Relaxed surfaces of CaY2O2 (I4/mmm)

Miller indices refer to the conventional cell with roughly a = 3.9 Å, c = 16.8 Å. A slab's termination, or an adsorbate's site, needn't be the most stable one. Unless it was free, the lattice is the bulk crystal's, which may come from another functional.

A (001) slab (2 Ca, 4 O and 4 Y atoms), relaxed in PBEsol with the first 4 atoms held:
10
Lattice="3.883 0 0 0 3.883 0 0 0 29.012" pbc="T T F"
O 1.942 0 11.868
O 0 1.942 11.868
Y 0 0 12.925
Ca 1.942 1.942 16.087
Ca 0 0 7.894
Y 1.942 1.942 10.811
Y 0 0 19.132
O 1.942 0 20.266
O 0 1.942 20.266
Y 1.942 1.942 21.231

A (107) slab (6 Ca, 12 O and 12 Y atoms), relaxed in PBEsol with the first 13 atoms held:
30
Lattice="3.883 0 0 -1.9415 15.9963 0 0 0 28.0998" pbc="T T F"
Ca 1.942 9.398 11.746
Y 0 2.782 12.132
O 0 0.575 12.258
O 0 14.922 13.282
Y 0 12.715 13.408
Ca 1.942 6.099 13.794
Y 1.942 15.48 14.18
O 1.942 13.273 14.306
O 0 11.623 15.33
Y 0 9.416 15.456
Ca 1.942 2.8 15.842
Y 1.942 12.18 16.228
O 1.942 9.973 16.354
Ca 0 0.109 7.975
O 1.942 5.61 9.228
Y 1.942 3.404 9.353
Ca 1.942 12.823 9.886
Y 0 6.094 10.053
O 0 3.923 10.204
O 1.942 2.257 11.217
Y 1.942 0.018 11.361
Y 0 6.045 17.414
O 0 8.299 17.407
Ca 0 15.51 17.717
Y 1.942 8.788 18.214
O 1.942 6.606 18.398
Y 0 2.713 19.392
O 0 4.924 19.37
Y 1.942 5.339 20.184
O 1.942 3.177 20.262

A (105) slab (12 Ca, 24 O and 24 Y atoms), relaxed in PBEsol:
60
Lattice="3.883 0 0 0 25.7227 0 0 0 30.5829" pbc="T T F"
Ca 0 0.108 8.051
O 1.942 5.805 8.363
O 0 18.775 8.393
Y 1.942 3.646 8.843
Y 0 16.642 8.788
Y 0 6.41 9.111
Y 1.942 19.366 9.162
O 1.942 17.182 9.522
O 0 4.292 9.595
Ca 1.942 9.875 10.411
Ca 0 22.788 10.396
O 0 15.617 10.717
O 1.942 2.834 10.87
Y 0 13.455 11.343
Y 1.942 0.651 11.358
Y 1.942 16.325 11.612
Y 0 3.507 11.696
O 1.942 14.167 12.069
O 0 1.354 12.155
Ca 1.942 6.975 12.75
Ca 0 19.81 12.72
O 0 12.734 13.391
O 1.942 25.595 13.419
Y 0 10.557 13.861
Y 1.942 23.428 13.863
Y 0 0.559 14.224
Y 1.942 13.424 14.192
O 1.942 11.265 14.672
O 0 24.117 14.675
Ca 0 16.908 15.244
Ca 1.942 4.091 15.339
O 0 9.734 15.911
O 1.942 22.604 15.908
Y 0 7.575 16.391
Y 1.942 20.44 16.359
Y 1.942 10.442 16.721
Y 0 23.294 16.72
O 1.942 8.265 17.192
O 0 21.126 17.164
Ca 0 14.023 17.833
Ca 1.942 1.189 17.863
O 1.942 19.645 18.428
O 0 6.832 18.514
Y 1.942 17.492 18.886
Y 0 4.674 18.971
Y 1.942 7.544 19.24
Y 0 20.348 19.224
O 0 18.165 19.713
O 1.942 5.382 19.866
Ca 0 11.123 20.172
Ca 1.942 23.934 20.187
O 1.942 16.706 20.988
O 0 3.817 21.061
Y 0 1.633 21.421
Y 1.942 14.589 21.472
Y 0 17.353 21.74
Y 1.942 4.357 21.795
O 1.942 2.224 22.19
O 0 15.194 22.219
Ca 1.942 20.891 22.531

A (103) slab (5 Ca, 10 O and 10 Y atoms), relaxed in PBEsol:
25
Lattice="3.883 0 0 -1.9415 10.252 0 0 0 29.6796" pbc="T T F"
O 1.942 3.561 7.695
Y 0 4.338 8.271
Y 1.942 1.589 8.695
Ca 1.942 8.029 8.695
O 0 2.402 9.256
O 1.942 1.326 10.857
Y 0 2.18 11.49
Ca 1.942 5.807 11.663
Y 0 9.578 11.845
O 0 0.199 12.454
O 0 9.31 14.035
Y 1.942 10.184 14.648
Ca 1.942 3.634 14.84
Y 0 7.335 15.031
O 1.942 8.21 15.645
O 0 7.068 17.226
Y 1.942 7.941 17.835
Ca 1.942 1.461 18.017
Y 0 5.088 18.19
O 1.942 5.942 18.823
O 0 4.865 20.424
Y 1.942 5.678 20.984
Ca 0 9.491 20.984
Y 0 2.93 21.409
O 1.942 3.706 21.985
